Relaxed structures: P-31c Ti3O(0001) on Fm-3m LaP(100)

5 cells of Ti3O(0001) on 6 of LaP(100), with [1-100] along [011]; the film is strained by +0.1% and −3.6% in the plane and +1.2% along its normal. The learned potential PET-MAD placed the film on the substrate, for up to three pairs of terminations. DFT then relaxed up to 6 Å on each side of the interface, with the rest of the substrate held and the rest of the film rigid, and the same atoms of each slab alone.

The interface (48 La, 30 O, 48 P and 90 Ti atoms), relaxed in r2SCAN+rVV10:
216
Lattice="-8.5556 0 0 -4.2778 -12.8334 0 0 0 50.4" pbc="T T F"
P -8.557 -12.824 7.025
P -4.279 -12.824 7.025
P -8.557 -8.546 7.025
P -4.279 -8.546 7.025
P -8.557 -4.268 7.025
P -4.279 -4.268 7.025
La -10.692 -10.682 7.076
La -6.415 -10.682 7.076
La -6.415 -6.405 7.076
La -2.137 -6.405 7.076
La -6.415 -2.127 7.076
La -2.137 -2.127 7.076
La -8.553 -12.825 10.02
La -4.275 -12.825 10.02
P -10.701 -10.69 9.987
P -6.423 -10.69 9.987
La -8.553 -8.547 10.02
La -4.275 -8.547 10.02
P -6.423 -6.412 9.987
P -2.145 -6.412 9.987
La -8.553 -4.27 10.02
La -4.275 -4.27 10.02
P -6.423 -2.134 9.987
P -2.145 -2.134 9.987
La -10.694 -10.694 13
La -6.417 -10.694 13
P -8.556 -8.556 13
P -4.278 -8.556 13
La -6.417 -6.417 13
La -2.139 -6.417 13
P -8.556 -4.278 13
P -4.278 -4.278 13
La -6.417 -2.139 13
La -2.139 -2.139 13
P -4.278 0 13
P 0 0 13
P -10.694 -10.694 16.024
P -6.417 -10.694 16.024
La -8.556 -8.556 16.024
La -4.278 -8.556 16.024
P -6.417 -6.417 16.024
P -2.139 -6.417 16.024
La -8.556 -4.278 16.024
La -4.278 -4.278 16.024
P -6.417 -2.139 16.024
P -2.139 -2.139 16.024
La -4.278 0 16.024
La 0 0 16.024
La -10.694 -10.694 19.049
La -6.417 -10.694 19.049
P -8.556 -8.556 19.049
P -4.278 -8.556 19.049
La -6.417 -6.417 19.049
La -2.139 -6.417 19.049
P -8.556 -4.278 19.049
P -4.278 -4.278 19.049
La -6.417 -2.139 19.049
La -2.139 -2.139 19.049
P -4.278 0 19.049
P 0 0 19.049
P -10.694 -10.694 22.074
P -6.417 -10.694 22.074
La -8.556 -8.556 22.074
La -4.278 -8.556 22.074
P -6.417 -6.417 22.074
P -2.139 -6.417 22.074
La -8.556 -4.278 22.074
La -4.278 -4.278 22.074
P -6.417 -2.139 22.074
P -2.139 -2.139 22.074
La -4.278 0 22.074
La 0 0 22.074
P -8.555 -4.287 24.949
La -10.691 -10.692 25.014
La -6.417 -10.693 25.014
La -6.395 -6.416 25.046
La -2.156 -6.415 25.045
La -6.392 -2.139 25.038
La -2.161 -2.139 25.038
P -4.276 -12.83 25.054
P -8.555 -8.565 25.09
P -4.277 -8.543 25.124
P -4.276 -0.01 25.131
P -4.276 -4.28 25.201
La -8.55 -4.237 27.715
La -4.275 -12.742 27.901
La -8.55 -8.619 27.954
La -4.27 -8.445 28.023
La -4.275 -0.148 28.021
La -4.273 -4.246 28.223
P -10.476 -6.285 28.499
P -6.624 -6.287 28.499
P -6.614 -2.205 28.468
P -1.926 -2.207 28.474
P -10.683 -10.71 28.749
P -6.416 -10.708 28.749
Ti -8.545 -11.643 30.448
Ti -4.266 -9.668 30.405
Ti -8.548 -6.612 30.479
Ti -6.953 -4.346 30.547
Ti -1.587 -4.346 30.55
Ti -8.55 -1.798 30.563
Ti -5.701 -6.978 30.693
Ti -2.84 -6.977 30.692
Ti -5.714 -1.688 30.697
Ti -2.833 -1.673 30.696
Ti -11.373 -12.096 30.779
Ti -5.723 -12.094 30.78
Ti -10.037 -9.38 30.812
Ti -7.057 -9.376 30.81
Ti -4.274 -4.185 30.975
Ti -8.549 -3.375 32.785
Ti -4.274 -0.729 32.841
Ti -9.961 -11.102 32.925
Ti -7.141 -11.101 32.922
Ti -4.272 -11.002 32.863
Ti -8.548 -8.384 32.859
Ti -9.997 -5.951 32.864
Ti -7.099 -5.951 32.861
Ti -4.27 -5.894 32.916
Ti -5.654 -8.522 32.967
Ti -2.888 -8.521 32.964
Ti -5.729 -3.375 32.968
Ti -2.817 -3.372 32.961
Ti -7.16 -0.849 32.961
Ti -1.387 -0.849 32.963
O -9.991 -12.804 34.175
O -7.111 -12.797 34.177
O -11.381 -10.24 34.187
O -5.717 -10.248 34.185
O -9.988 -7.656 34.171
O -7.11 -7.649 34.173
O -5.712 -5.102 34.187
O -2.83 -5.095 34.19
O -1.393 -2.553 34.18
O -7.151 -2.544 34.184
Ti -11.401 -11.93 35.439
Ti -5.692 -11.943 35.449
Ti -9.969 -9.371 35.441
Ti -7.123 -9.361 35.43
Ti -5.697 -6.805 35.447
Ti -2.84 -6.794 35.437
Ti -9.966 -4.246 35.444
Ti -7.128 -4.235 35.433
Ti -5.7 -1.672 35.44
Ti -2.84 -1.662 35.429
Ti -8.551 -12.006 35.472
Ti -4.274 -9.446 35.472
Ti -8.55 -6.864 35.465
Ti -4.274 -4.303 35.483
Ti -8.552 -1.744 35.485
Ti -9.969 -11.043 37.682
Ti -7.116 -10.985 37.657
Ti -4.271 -11.049 37.688
Ti -8.549 -8.482 37.688
Ti -5.691 -8.476 37.682
Ti -2.838 -8.419 37.657
Ti -9.969 -5.909 37.682
Ti -7.116 -5.852 37.657
Ti -4.271 -5.915 37.688
Ti -8.549 -3.349 37.688
Ti -5.691 -3.343 37.682
Ti -2.838 -3.285 37.657
Ti -4.271 -0.782 37.688
Ti -1.413 -0.776 37.682
Ti -7.116 -0.719 37.657
O -4.27 -12.748 38.946
O -8.548 -10.182 38.946
O -4.27 -7.615 38.946
O -8.548 -5.048 38.946
O -4.27 -2.481 38.946
O -9.969 -12.744 38.955
O -5.691 -10.178 38.955
O -9.969 -7.611 38.955
O -5.691 -5.044 38.955
O -1.413 -2.478 38.955
Ti -11.398 -11.925 40.222
Ti -8.542 -11.883 40.19
Ti -5.685 -11.882 40.199
Ti -7.12 -9.358 40.222
Ti -9.963 -9.316 40.199
Ti -4.265 -9.317 40.19
Ti -8.542 -6.75 40.19
Ti -2.842 -6.792 40.222
Ti -5.685 -6.749 40.199
Ti -7.12 -4.225 40.222
Ti -4.265 -4.183 40.19
Ti -1.407 -4.182 40.199
Ti -2.842 -1.658 40.222
Ti -8.542 -1.617 40.19
Ti -5.685 -1.616 40.199
Ti -10 -11.022 42.478
Ti -7.077 -11.026 42.483
Ti -4.262 -10.922 42.465
Ti -11.354 -8.46 42.483
Ti -5.722 -8.455 42.478
Ti -8.539 -8.356 42.465
Ti -9.999 -5.888 42.478
Ti -7.077 -5.893 42.483
Ti -4.262 -5.789 42.465
Ti -5.722 -3.322 42.478
Ti -2.799 -3.326 42.483
Ti -8.539 -3.222 42.465
Ti -7.077 -0.76 42.483
Ti -1.444 -0.755 42.478
Ti -4.262 -0.655 42.465
O -9.975 -12.68 43.441
O -7.1 -12.685 43.444
O -11.377 -10.118 43.444
O -5.697 -10.113 43.441
O -7.1 -7.551 43.444
O -9.975 -7.546 43.441
O -5.697 -4.98 43.441
O -2.822 -4.985 43.444
O -7.1 -2.418 43.444
O -1.42 -2.413 43.441

The strained slab of P-31c Ti3O(0001) alone (30 O and 90 Ti atoms), relaxed in r2SCAN+rVV10:
120
Lattice="-8.5556 0 0 -4.2778 -12.8334 0 0 0 25.92" pbc="T T F"
Ti -11.39 -12.002 6.611
Ti -5.711 -12.004 6.609
Ti -8.547 -11.931 6.578
Ti -9.988 -9.437 6.609
Ti -7.113 -9.435 6.611
Ti -4.269 -9.365 6.579
Ti -5.711 -6.871 6.608
Ti -2.835 -6.87 6.611
Ti -8.547 -6.797 6.579
Ti -7.112 -4.303 6.61
Ti -1.434 -4.304 6.608
Ti -4.27 -4.23 6.579
Ti -8.548 -1.662 6.579
Ti -5.712 -1.738 6.608
Ti -2.834 -1.736 6.611
Ti -4.272 -10.992 8.749
Ti -8.55 -8.424 8.749
Ti -4.272 -5.858 8.749
Ti -8.55 -3.291 8.748
Ti -4.272 -0.725 8.748
Ti -9.978 -11.078 8.81
Ti -7.12 -11.078 8.809
Ti -5.699 -8.511 8.81
Ti -2.842 -8.511 8.809
Ti -9.977 -5.944 8.81
Ti -7.12 -5.944 8.809
Ti -5.7 -3.377 8.811
Ti -2.842 -3.378 8.809
Ti -7.12 -0.811 8.809
Ti -1.422 -0.811 8.81
O -9.985 -12.787 10.07
O -7.112 -12.782 10.073
O -11.389 -10.215 10.073
O -5.707 -10.221 10.07
O -9.985 -7.654 10.07
O -7.111 -7.649 10.073
O -5.707 -5.088 10.07
O -2.834 -5.082 10.073
O -7.112 -2.515 10.073
O -1.429 -2.521 10.07
Ti -11.401 -11.916 11.327
Ti -5.69 -11.927 11.337
Ti -9.968 -9.36 11.337
Ti -7.123 -9.35 11.327
Ti -5.69 -6.793 11.337
Ti -2.845 -6.783 11.327
Ti -7.123 -4.216 11.326
Ti -1.412 -4.227 11.337
Ti -5.69 -1.66 11.337
Ti -2.846 -1.65 11.326
Ti -8.55 -11.992 11.365
Ti -4.272 -9.426 11.365
Ti -8.55 -6.859 11.365
Ti -4.272 -4.292 11.365
Ti -8.55 -1.726 11.365
Ti -7.115 -10.966 13.548
Ti -2.838 -8.4 13.548
Ti -7.115 -5.833 13.548
Ti -2.838 -3.266 13.548
Ti -7.115 -0.7 13.548
Ti -9.968 -11.024 13.573
Ti -4.27 -11.03 13.58
Ti -8.548 -8.463 13.58
Ti -5.691 -8.457 13.573
Ti -9.968 -5.89 13.573
Ti -4.27 -5.896 13.58
Ti -8.548 -3.33 13.58
Ti -5.691 -3.324 13.573
Ti -4.27 -0.763 13.58
Ti -1.413 -0.757 13.573
O -9.969 -12.725 14.847
O -4.27 -12.729 14.838
O -8.548 -10.162 14.838
O -5.691 -10.158 14.847
O -9.969 -7.592 14.847
O -4.27 -7.596 14.838
O -8.548 -5.029 14.838
O -5.691 -5.025 14.847
O -4.27 -2.462 14.838
O -1.413 -2.458 14.847
Ti -11.398 -11.906 16.114
Ti -8.542 -11.864 16.082
Ti -5.685 -11.863 16.091
Ti -9.963 -9.297 16.091
Ti -7.12 -9.339 16.114
Ti -4.264 -9.298 16.082
Ti -2.842 -6.773 16.114
Ti -8.542 -6.731 16.082
Ti -5.685 -6.73 16.091
Ti -7.12 -4.206 16.114
Ti -4.264 -4.164 16.082
Ti -1.407 -4.163 16.091
Ti -8.542 -1.597 16.082
Ti -5.685 -1.597 16.091
Ti -2.842 -1.639 16.114
Ti -9.999 -11.003 18.369
Ti -7.076 -11.007 18.375
Ti -4.261 -10.903 18.357
Ti -11.354 -8.441 18.375
Ti -5.721 -8.436 18.369
Ti -8.539 -8.336 18.357
Ti -9.999 -5.869 18.369
Ti -7.076 -5.874 18.375
Ti -4.261 -5.77 18.357
Ti -5.721 -3.303 18.369
Ti -2.798 -3.307 18.375
Ti -8.539 -3.203 18.357
Ti -7.076 -0.741 18.375
Ti -1.444 -0.736 18.369
Ti -4.261 -0.636 18.357
O -9.975 -12.661 19.333
O -7.099 -12.666 19.336
O -11.377 -10.099 19.336
O -5.697 -10.094 19.333
O -9.975 -7.527 19.333
O -7.099 -7.532 19.336
O -5.697 -4.961 19.333
O -2.821 -4.966 19.336
O -7.099 -2.399 19.336
O -1.419 -2.394 19.333

The interface (48 La, 30 O, 48 P and 90 Ti atoms), relaxed in r2SCAN+rVV10:
216
Lattice="-8.5556 0 0 -4.2778 -12.8334 0 0 0 50.4" pbc="T T F"
P -8.557 -12.824 6.814
P -4.279 -12.824 6.814
P -8.557 -8.546 6.814
P -4.279 -8.546 6.814
P -8.557 -4.268 6.814
P -4.279 -4.268 6.814
La -10.692 -10.682 6.865
La -6.415 -10.682 6.865
La -6.415 -6.405 6.865
La -2.137 -6.405 6.865
La -6.415 -2.127 6.865
La -2.137 -2.127 6.865
La -8.553 -12.825 9.808
La -4.275 -12.825 9.808
P -10.701 -10.69 9.776
P -6.423 -10.69 9.776
La -8.553 -8.547 9.808
La -4.275 -8.547 9.808
P -6.423 -6.412 9.776
P -2.145 -6.412 9.776
La -8.553 -4.27 9.808
La -4.275 -4.27 9.808
P -6.423 -2.134 9.776
P -2.145 -2.134 9.776
La -10.694 -10.694 12.788
La -6.417 -10.694 12.788
P -8.556 -8.556 12.788
P -4.278 -8.556 12.788
La -6.417 -6.417 12.788
La -2.139 -6.417 12.788
P -8.556 -4.278 12.788
P -4.278 -4.278 12.788
La -6.417 -2.139 12.788
La -2.139 -2.139 12.788
P -4.278 0 12.788
P 0 0 12.788
P -10.694 -10.694 15.813
P -6.417 -10.694 15.813
La -8.556 -8.556 15.813
La -4.278 -8.556 15.813
P -6.417 -6.417 15.813
P -2.139 -6.417 15.813
La -8.556 -4.278 15.813
La -4.278 -4.278 15.813
P -6.417 -2.139 15.813
P -2.139 -2.139 15.813
La -4.278 0 15.813
La 0 0 15.813
La -10.694 -10.694 18.838
La -6.417 -10.694 18.838
P -8.556 -8.556 18.838
P -4.278 -8.556 18.838
La -6.417 -6.417 18.838
La -2.139 -6.417 18.838
P -8.556 -4.278 18.838
P -4.278 -4.278 18.838
La -6.417 -2.139 18.838
La -2.139 -2.139 18.838
P -4.278 0 18.838
P 0 0 18.838
P -10.694 -10.694 21.863
P -6.417 -10.694 21.863
La -8.556 -8.556 21.863
La -4.278 -8.556 21.863
P -6.417 -6.417 21.863
P -2.139 -6.417 21.863
La -8.556 -4.278 21.863
La -4.278 -4.278 21.863
P -6.417 -2.139 21.863
P -2.139 -2.139 21.863
La -4.278 0 21.863
La 0 0 21.863
La -10.695 -10.715 24.782
P -8.6 -8.577 24.801
La -6.409 -6.435 24.849
La -2.144 -6.425 24.759
P -8.56 -4.283 24.778
La -6.397 -2.153 24.846
La -6.389 -10.701 24.874
La -2.147 -2.163 24.876
P -8.522 -0.013 24.921
P -4.296 -0.011 24.872
P -4.218 -8.557 25.011
P -4.267 -4.303 24.953
La -8.558 -4.279 27.649
La -8.589 -8.575 27.692
La -4.162 -0.068 27.804
P -6.441 -10.619 27.87
P -6.634 -6.429 27.865
La -4.307 -4.448 27.919
La -8.546 -0.021 27.866
La -4.397 -8.387 28.006
P -2.156 -2.232 27.993
P -6.447 -2.234 28.378
P -10.483 -11.009 28.73
P -10.453 -6.419 28.721
O -4.584 -11.702 29.932
O -4.585 -6.426 29.859
O -8.813 -3.816 29.877
O -8.707 -8.846 29.954
O -4.396 -1.012 29.969
Ti -6.063 -10.584 30.426
Ti -1.772 -2.874 30.595
Ti -10.306 -8.063 30.8
Ti -6.022 -5.534 30.835
Ti -7.404 -2.886 30.789
Ti -4.585 -2.758 30.849
Ti -6.037 -0.307 30.769
Ti -11.81 -10.577 30.867
Ti -8.917 -10.546 30.877
Ti -3.209 -5.482 30.899
Ti -8.938 -5.428 30.89
Ti -7.381 -8.022 31.03
Ti -4.611 -8.029 31.053
Ti -0.365 -0.323 31.118
Ti -3.147 -0.195 31.117
Ti -11.703 -12.251 33.145
Ti -8.91 -12.195 33.132
Ti -10.323 -9.663 33.107
Ti -7.418 -9.717 33.104
Ti -4.639 -9.661 33.117
Ti -8.889 -7.063 33.08
Ti -3.146 -7.113 33.128
Ti -7.441 -4.546 33.089
Ti -4.622 -4.486 33.062
Ti -1.762 -4.515 33.098
Ti -8.89 -1.971 33.103
Ti -6.035 -1.952 33.077
Ti -3.127 -1.983 33.101
Ti -6 -12.199 33.214
Ti -6.01 -7.085 33.18
O -10.319 -11.366 34.398
O -7.471 -11.38 34.411
O -6.047 -8.81 34.405
O -3.178 -8.818 34.388
O -10.313 -6.233 34.38
O -7.46 -6.237 34.389
O -6.037 -3.67 34.366
O -3.187 -3.681 34.375
O -7.451 -1.127 34.389
O -1.753 -1.117 34.405
Ti -11.737 -10.512 35.647
Ti -7.459 -7.945 35.647
Ti -3.181 -5.378 35.647
Ti -7.459 -2.812 35.647
Ti -3.181 -0.245 35.647
Ti -8.891 -10.576 35.675
Ti -6.037 -10.52 35.658
Ti -10.315 -7.954 35.658
Ti -4.614 -8.01 35.675
Ti -8.891 -5.443 35.675
Ti -6.037 -5.387 35.658
Ti -4.614 -2.876 35.675
Ti -1.76 -2.82 35.658
Ti -6.037 -0.254 35.658
Ti -0.336 -0.31 35.675
Ti -11.734 -12.166 37.874
Ti -8.889 -12.23 37.906
Ti -6.031 -12.224 37.899
Ti -10.309 -9.657 37.899
Ti -4.611 -9.663 37.906
Ti -7.456 -9.6 37.874
Ti -8.889 -7.096 37.906
Ti -6.031 -7.091 37.899
Ti -3.178 -7.033 37.874
Ti -7.456 -4.466 37.874
Ti -4.611 -4.53 37.906
Ti -1.753 -4.524 37.899
Ti -8.889 -1.963 37.906
Ti -6.031 -1.957 37.899
Ti -3.178 -1.9 37.874
O -10.308 -11.359 39.172
O -4.612 -11.36 39.161
O -8.89 -8.793 39.161
O -6.03 -8.792 39.172
O -10.308 -6.225 39.172
O -4.612 -6.226 39.161
O -8.89 -3.66 39.161
O -6.03 -3.659 39.172
O -4.612 -1.093 39.161
O -1.753 -1.092 39.172
Ti -11.736 -10.534 40.429
Ti -8.887 -10.493 40.408
Ti -6.03 -10.492 40.421
Ti -7.458 -7.968 40.429
Ti -10.308 -7.925 40.421
Ti -4.609 -7.927 40.408
Ti -8.887 -5.36 40.408
Ti -6.03 -5.359 40.421
Ti -3.18 -5.401 40.429
Ti -7.458 -2.834 40.429
Ti -4.609 -2.793 40.408
Ti -1.753 -2.792 40.421
Ti -3.18 -0.268 40.429
Ti -6.03 -0.225 40.421
Ti -0.332 -0.227 40.408
Ti -6.031 -12.206 42.649
Ti -11.707 -12.118 42.644
Ti -8.913 -12.111 42.63
Ti -10.309 -9.639 42.649
Ti -7.429 -9.552 42.644
Ti -4.635 -9.544 42.63
Ti -6.031 -7.073 42.649
Ti -8.913 -6.977 42.63
Ti -3.152 -6.985 42.644
Ti -1.753 -4.506 42.649
Ti -7.429 -4.418 42.644
Ti -4.635 -4.411 42.63
Ti -6.031 -1.939 42.649
Ti -3.152 -1.851 42.644
Ti -8.913 -1.844 42.63
O -10.308 -11.276 43.662
O -6.03 -8.709 43.662
O -10.308 -6.143 43.662
O -6.03 -3.576 43.662
O -1.752 -1.009 43.662

The strained slab of P-31c Ti3O(0001) alone (30 O and 90 Ti atoms), relaxed in r2SCAN+rVV10:
120
Lattice="-8.5556 0 0 -4.2778 -12.8334 0 0 0 26.88" pbc="T T F"
O -4.603 -11.446 6.563
O -8.882 -8.879 6.563
O -4.604 -6.313 6.563
O -8.882 -3.746 6.563
O -4.604 -1.179 6.563
Ti -8.882 -10.529 7.536
Ti -4.605 -7.962 7.537
Ti -8.883 -5.395 7.537
Ti -4.605 -2.829 7.537
Ti -0.327 -0.262 7.537
Ti -11.748 -10.614 7.579
Ti -6.018 -10.619 7.578
Ti -10.296 -8.052 7.578
Ti -7.471 -8.046 7.579
Ti -6.019 -5.485 7.578
Ti -3.193 -5.48 7.579
Ti -7.471 -2.913 7.579
Ti -1.741 -2.918 7.578
Ti -6.019 -0.352 7.578
Ti -3.193 -0.347 7.579
Ti -8.885 -12.193 9.746
Ti -4.606 -9.627 9.746
Ti -8.884 -7.06 9.746
Ti -4.607 -4.494 9.746
Ti -8.885 -1.927 9.746
Ti -11.736 -12.252 9.792
Ti -6.03 -12.251 9.794
Ti -10.307 -9.684 9.794
Ti -7.458 -9.685 9.792
Ti -6.029 -7.117 9.795
Ti -3.18 -7.118 9.792
Ti -7.458 -4.552 9.792
Ti -1.752 -4.551 9.794
Ti -6.03 -1.984 9.794
Ti -3.18 -1.985 9.792
O -10.317 -11.399 11.052
O -7.448 -11.393 11.054
O -6.04 -8.833 11.052
O -3.17 -8.827 11.055
O -10.317 -6.266 11.052
O -7.448 -6.26 11.054
O -6.04 -3.699 11.052
O -3.171 -3.693 11.055
O -7.448 -1.127 11.055
O -1.762 -1.132 11.052
Ti -8.886 -10.592 12.339
Ti -11.732 -10.527 12.31
Ti -6.032 -10.536 12.322
Ti -10.31 -7.969 12.322
Ti -7.454 -7.961 12.31
Ti -4.609 -8.025 12.339
Ti -8.886 -5.458 12.339
Ti -6.032 -5.402 12.322
Ti -3.176 -5.394 12.31
Ti -4.609 -2.892 12.339
Ti -7.454 -2.827 12.31
Ti -1.754 -2.836 12.322
Ti -6.032 -0.269 12.322
Ti -3.176 -0.261 12.31
Ti -0.331 -0.325 12.339
Ti -11.729 -12.182 14.538
Ti -7.451 -9.615 14.538
Ti -3.173 -7.048 14.538
Ti -7.451 -4.482 14.538
Ti -3.173 -1.915 14.538
Ti -8.884 -12.245 14.57
Ti -6.026 -12.239 14.563
Ti -10.304 -9.673 14.563
Ti -4.606 -9.679 14.57
Ti -8.884 -7.112 14.57
Ti -6.026 -7.106 14.563
Ti -4.606 -4.545 14.57
Ti -1.748 -4.539 14.563
Ti -8.884 -1.978 14.57
Ti -6.026 -1.973 14.563
O -10.303 -11.374 15.836
O -4.607 -11.375 15.826
O -8.885 -8.809 15.826
O -6.025 -8.807 15.836
O -10.303 -6.241 15.836
O -4.607 -6.242 15.826
O -8.885 -3.675 15.826
O -6.025 -3.674 15.836
O -4.607 -1.109 15.826
O -1.748 -1.107 15.836
Ti -11.731 -10.55 17.093
Ti -8.882 -10.509 17.072
Ti -6.025 -10.507 17.085
Ti -7.453 -7.983 17.093
Ti -10.303 -7.941 17.085
Ti -4.604 -7.942 17.072
Ti -8.882 -5.375 17.072
Ti -6.025 -5.374 17.085
Ti -3.175 -5.416 17.093
Ti -7.453 -2.85 17.093
Ti -4.604 -2.809 17.072
Ti -1.748 -2.807 17.085
Ti -3.175 -0.283 17.093
Ti -6.025 -0.241 17.085
Ti -0.326 -0.242 17.072
Ti -6.026 -12.221 19.313
Ti -11.702 -12.134 19.308
Ti -8.908 -12.126 19.294
Ti -10.304 -9.655 19.313
Ti -7.424 -9.567 19.308
Ti -4.63 -9.559 19.294
Ti -6.026 -7.088 19.313
Ti -8.908 -6.993 19.294
Ti -3.147 -7 19.308
Ti -1.748 -4.521 19.313
Ti -7.424 -4.434 19.308
Ti -4.63 -4.426 19.294
Ti -6.026 -1.955 19.313
Ti -8.908 -1.859 19.294
Ti -3.147 -1.867 19.308
O -10.303 -11.291 20.326
O -6.025 -8.725 20.326
O -10.303 -6.158 20.326
O -6.025 -3.591 20.326
O -1.747 -1.025 20.326

The interface (48 La, 30 O, 48 P and 90 Ti atoms), relaxed in r2SCAN+rVV10:
216
Lattice="-8.5556 0 0 -4.2778 -12.8334 0 0 0 50.4" pbc="T T F"
P -8.557 -12.824 7.134
P -4.279 -12.824 7.134
P -8.557 -8.546 7.134
P -4.279 -8.546 7.134
P -8.557 -4.268 7.134
P -4.279 -4.268 7.134
La -10.692 -10.682 7.185
La -6.415 -10.682 7.185
La -6.415 -6.405 7.185
La -2.137 -6.405 7.185
La -6.415 -2.127 7.185
La -2.137 -2.127 7.185
La -8.553 -12.825 10.129
La -4.275 -12.825 10.129
P -10.701 -10.69 10.096
P -6.423 -10.69 10.096
La -8.553 -8.547 10.129
La -4.275 -8.547 10.129
P -6.423 -6.412 10.096
P -2.145 -6.412 10.096
La -8.553 -4.27 10.129
La -4.275 -4.27 10.129
P -6.423 -2.134 10.096
P -2.145 -2.134 10.096
La -10.694 -10.694 13.109
La -6.417 -10.694 13.109
P -8.556 -8.556 13.109
P -4.278 -8.556 13.109
La -6.417 -6.417 13.109
La -2.139 -6.417 13.109
P -8.556 -4.278 13.109
P -4.278 -4.278 13.109
La -6.417 -2.139 13.109
La -2.139 -2.139 13.109
P -4.278 0 13.109
P 0 0 13.109
P -10.694 -10.694 16.134
P -6.417 -10.694 16.134
La -8.556 -8.556 16.134
La -4.278 -8.556 16.134
P -6.417 -6.417 16.134
P -2.139 -6.417 16.134
La -8.556 -4.278 16.134
La -4.278 -4.278 16.134
P -6.417 -2.139 16.134
P -2.139 -2.139 16.134
La -4.278 0 16.134
La 0 0 16.134
La -10.694 -10.694 19.159
La -6.417 -10.694 19.159
P -8.556 -8.556 19.159
P -4.278 -8.556 19.159
La -6.417 -6.417 19.159
La -2.139 -6.417 19.159
P -8.556 -4.278 19.159
P -4.278 -4.278 19.159
La -6.417 -2.139 19.159
La -2.139 -2.139 19.159
P -4.278 0 19.159
P 0 0 19.159
P -10.694 -10.694 22.183
P -6.417 -10.694 22.183
La -8.556 -8.556 22.183
La -4.278 -8.556 22.183
P -6.417 -6.417 22.183
P -2.139 -6.417 22.183
La -8.556 -4.278 22.183
La -4.278 -4.278 22.183
P -6.417 -2.139 22.183
P -2.139 -2.139 22.183
La -4.278 0 22.183
La 0 0 22.183
La -10.695 -6.44 25.145
La -6.417 -6.433 25.091
La -2.138 -2.128 25.146
P -8.492 -4.309 25.169
P -4.341 -4.307 25.168
La -6.417 -2.132 25.24
P -8.54 0.001 25.219
P -4.294 0.001 25.219
La -10.695 -10.704 25.273
La -6.416 -10.701 25.288
P -8.523 -8.548 25.26
P -4.312 -8.548 25.26
P -2.144 -6.305 27.96
P -2.137 -2.33 27.99
La -4.237 -4.28 28.149
P -6.416 -10.839 28.248
La -8.594 -4.289 28.155
P -10.698 -10.602 28.286
P -6.42 -2.12 28.318
La -4.22 -0.087 28.302
La -0.057 -0.09 28.305
La -8.595 -8.471 28.352
La -4.242 -8.469 28.358
P -6.423 -6.603 29.262
O -12.326 -11.959 30.488
O -9.062 -11.953 30.481
O -7.98 -4.097 30.499
O -4.873 -4.082 30.485
O -7.989 -9.277 30.572
O -4.852 -9.274 30.57
O -9.279 -6.889 30.584
O -3.572 -6.905 30.591
O -3.611 -1.502 30.598
O -0.682 -1.493 30.594
Ti -10.696 -11.047 30.872
Ti -6.424 -8.462 31.356
Ti -7.882 -5.831 31.45
Ti -4.967 -5.82 31.412
Ti -6.428 -3.328 31.395
Ti -2.152 -5.982 31.549
Ti -7.851 -10.944 31.617
Ti -4.995 -10.948 31.601
Ti -9.272 -3.204 31.602
Ti -3.585 -3.211 31.618
Ti -2.149 -0.777 31.602
Ti -9.297 -8.421 31.731
Ti -7.866 -0.659 31.691
Ti -4.991 -0.661 31.668
Ti -3.554 -8.429 31.751
Ti -10.718 -12.608 33.846
Ti -5.033 -12.599 33.832
Ti -9.33 -10.072 33.804
Ti -3.537 -10.134 33.83
Ti -6.424 -10.034 33.813
Ti -7.848 -7.521 33.818
Ti -5.035 -7.448 33.776
Ti -3.583 -4.952 33.785
Ti -9.295 -4.896 33.773
Ti -6.432 -4.927 33.763
Ti -7.835 -2.397 33.81
Ti -5.034 -2.338 33.789
Ti -7.843 -12.653 33.859
Ti -10.711 -7.507 33.91
Ti -2.158 -2.369 33.858
O -12.155 -11.799 35.113
O -6.45 -11.756 35.104
O -10.727 -9.219 35.122
O -7.873 -9.233 35.09
O -6.453 -6.626 35.075
O -3.606 -6.643 35.094
O -7.858 -4.098 35.076
O -2.173 -4.091 35.09
O -6.447 -1.505 35.095
O -3.6 -1.53 35.102
Ti -5.022 -10.974 36.38
Ti -10.733 -10.922 36.353
Ti -7.867 -10.925 36.361
Ti -9.3 -8.408 36.38
Ti -6.455 -8.356 36.353
Ti -3.589 -8.358 36.361
Ti -7.867 -5.791 36.361
Ti -5.022 -5.841 36.38
Ti -2.178 -5.789 36.353
Ti -9.3 -3.274 36.38
Ti -6.455 -3.222 36.353
Ti -3.589 -3.225 36.361
Ti -7.867 -0.658 36.361
Ti -5.022 -0.708 36.38
Ti -2.178 -0.656 36.353
Ti -7.877 -12.586 38.59
Ti -5.012 -12.591 38.595
Ti -10.726 -12.533 38.569
Ti -9.29 -10.024 38.595
Ti -6.448 -9.966 38.569
Ti -3.599 -10.02 38.59
Ti -7.877 -7.453 38.59
Ti -5.012 -7.457 38.595
Ti -10.726 -7.399 38.569
Ti -9.29 -4.891 38.595
Ti -3.599 -4.886 38.59
Ti -6.448 -4.833 38.569
Ti -7.877 -2.32 38.59
Ti -5.012 -2.324 38.595
Ti -2.17 -2.266 38.569
O -12.152 -11.722 39.864
O -9.293 -11.72 39.863
O -7.875 -9.155 39.864
O -5.015 -9.153 39.863
O -9.293 -6.586 39.863
O -3.597 -6.588 39.864
O -7.875 -4.022 39.864
O -5.015 -4.019 39.863
O -3.597 -1.455 39.864
O -0.737 -1.453 39.863
Ti -10.725 -10.905 41.126
Ti -7.876 -10.853 41.111
Ti -5.015 -10.85 41.097
Ti -9.293 -8.284 41.097
Ti -6.447 -8.338 41.126
Ti -3.599 -8.287 41.111
Ti -2.169 -5.771 41.126
Ti -7.876 -5.72 41.111
Ti -5.015 -5.717 41.097
Ti -9.293 -3.15 41.097
Ti -6.447 -3.204 41.126
Ti -3.599 -3.153 41.111
Ti -7.876 -0.587 41.111
Ti -5.015 -0.584 41.097
Ti -2.169 -0.638 41.126
Ti -10.716 -12.528 43.347
Ti -7.879 -12.521 43.318
Ti -5.026 -12.505 43.307
Ti -6.438 -9.961 43.347
Ti -3.601 -9.955 43.318
Ti -9.304 -9.938 43.307
Ti -10.716 -7.395 43.347
Ti -7.879 -7.388 43.318
Ti -5.026 -7.372 43.307
Ti -9.304 -4.805 43.307
Ti -6.438 -4.828 43.347
Ti -3.601 -4.821 43.318
Ti -7.879 -2.255 43.318
Ti -2.16 -2.261 43.347
Ti -5.026 -2.238 43.307
